Relaxed structures: Fm-3m SrF2(111) on Fddd RuGa2(001)

4 cells of SrF2(111) on 3 of RuGa2(001), with [1-10] along [010]; the film is strained by +0.0% and −0.1% in the plane and +0.2% along its normal. The learned potential PET-MAD placed the film on the substrate, for up to three pairs of terminations. DFT then relaxed up to 6 Å on each side of the interface, with the rest of the substrate held and the rest of the film rigid, and the same atoms of each slab alone.

The strained slab of Fm-3m SrF2(111) alone (48 F and 24 Sr atoms), relaxed in r2SCAN+rVV10:
72
Lattice="7.0631 4.0816 0 -7.0696 4.0816 0 0 0 32" pbc="T T F"
F 2.353 2.07 6.856
F -1.181 4.112 6.853
F 5.884 4.111 6.856
F 2.35 6.153 6.854
Sr -2.36 2.071 7.671
Sr -5.895 4.109 7.673
Sr 1.173 4.109 7.675
Sr -2.362 6.151 7.673
F -0.005 2.066 8.514
F -3.538 4.108 8.513
F 3.528 4.107 8.513
F -0.007 6.15 8.514
F -2.363 2.068 10.147
F -5.896 4.109 10.148
F 1.17 4.11 10.149
F -2.364 6.15 10.148
Sr -0.008 2.067 10.991
Sr -3.542 4.107 10.989
Sr 3.523 4.108 10.989
Sr -0.011 6.149 10.991
F 2.348 2.066 11.825
F -1.187 4.107 11.825
F 5.879 4.107 11.825
F 2.344 6.148 11.825
F -0.008 2.066 13.495
F -3.543 4.107 13.495
F 3.524 4.107 13.495
F -0.011 6.148 13.495
Sr 2.348 2.066 14.33
Sr -1.187 4.107 14.33
Sr 5.879 4.107 14.33
Sr 2.344 6.148 14.33
F -2.363 2.066 15.165
F -5.898 4.107 15.165
F 1.168 4.107 15.165
F -2.367 6.148 15.165
F 2.348 2.066 16.835
F -1.187 4.107 16.835
F 5.879 4.107 16.835
F 2.344 6.148 16.835
Sr -2.363 2.066 17.67
Sr -5.898 4.107 17.67
Sr 1.168 4.107 17.67
Sr -2.367 6.148 17.67
F -0.008 2.066 18.505
F -3.543 4.107 18.505
F 3.524 4.107 18.505
F -0.011 6.148 18.505
F -2.363 2.066 20.175
F -5.898 4.107 20.175
F 1.168 4.107 20.175
F -2.367 6.148 20.175
Sr -0.009 2.066 21.011
Sr -3.544 4.107 21.011
Sr 3.522 4.107 21.011
Sr -0.013 6.148 21.011
F 2.348 2.065 21.852
F -1.187 4.105 21.852
F 5.879 4.105 21.852
F 2.344 6.146 21.852
F -0.005 2.064 23.489
F -3.54 4.105 23.489
F 3.526 4.105 23.489
F -0.008 6.146 23.489
Sr 2.349 2.063 24.329
Sr -1.186 4.104 24.329
Sr 5.88 4.104 24.329
Sr 2.346 6.144 24.329
F -2.361 2.063 25.147
F -5.896 4.104 25.147
F 1.17 4.104 25.147
F -2.364 6.144 25.147
